Relaxed surfaces of Mg4Ta2O9 (P-3c1)

Miller indices refer to the conventional cell with roughly a = 5.2 Å, c = 14.0 Å. A slab's termination, or an adsorbate's site, needn't be the most stable one. Unless it was free, the lattice is the bulk crystal's, which may come from another functional.

A (0001) slab with O added as an adsorbate (Mg8O19Ta4), relaxed in r2SCAN with the first 21 atoms held:
31
Lattice="5.1557 0 0 -2.5778 4.4649 0 0 0 28.4738" pbc="T T F"
Mg 0 2.977 6.83
O 1.676 0.123 7.153
O 4.211 1.39 7.153
O 1.846 2.952 7.153
Ta 0 0 7.986
Mg 2.578 1.488 8.496
O 0.749 1.307 9.471
O -1.82 3.163 9.471
O 1.071 4.46 9.471
Mg 0 2.977 10.356
Ta 0 0 10.972
O -0.738 1.544 11.801
O 1.61 3.054 11.801
O -0.872 4.332 11.801
Mg 2.578 1.488 12.74
Mg 0 2.977 13.233
O 3.45 0.133 14.173
O 0.968 1.411 14.173
O 3.316 2.921 14.173
Ta 0 0 15.002
Mg 2.578 1.488 15.618
O 1.508 0.013 16.52
O -0.726 1.303 16.471
O 1.865 3.185 16.497
Mg 0.014 2.936 17.345
Ta 0.09 0.05 18.018
O 3.305 0.023 18.501
O 0.854 1.599 18.734
O -1.58 3.084 18.785
Mg 2.631 1.593 19.437
O 3.937 0.05 19.855

A (0001) slab with O added as an adsorbate (Mg8O19Ta4), relaxed in r2SCAN with the first 21 atoms held:
31
Lattice="5.1557 0 0 -2.5778 4.4649 0 0 0 28.4738" pbc="T T F"
Mg 0 2.977 6.83
O 1.676 0.123 7.153
O 4.211 1.39 7.153
O 1.846 2.952 7.153
Ta 0 0 7.986
Mg 2.578 1.488 8.496
O 0.749 1.307 9.471
O -1.82 3.163 9.471
O 1.071 4.46 9.471
Mg 0 2.977 10.356
Ta 0 0 10.972
O -0.738 1.544 11.801
O 1.61 3.054 11.801
O -0.872 4.332 11.801
Mg 2.578 1.488 12.74
Mg 0 2.977 13.233
O 3.45 0.133 14.173
O 0.968 1.411 14.173
O 3.316 2.921 14.173
Ta 0 0 15.002
Mg 2.578 1.488 15.618
O 1.466 0.022 16.482
O 4.398 1.279 16.523
O 1.829 3.148 16.489
Mg -0.038 2.991 17.314
Ta 2.541 4.402 18.016
O -1.632 2.985 18.689
O 0.775 4.196 18.658
O 0.963 1.549 18.789
Mg 2.871 1.38 19.381
O 0.041 0.991 19.804
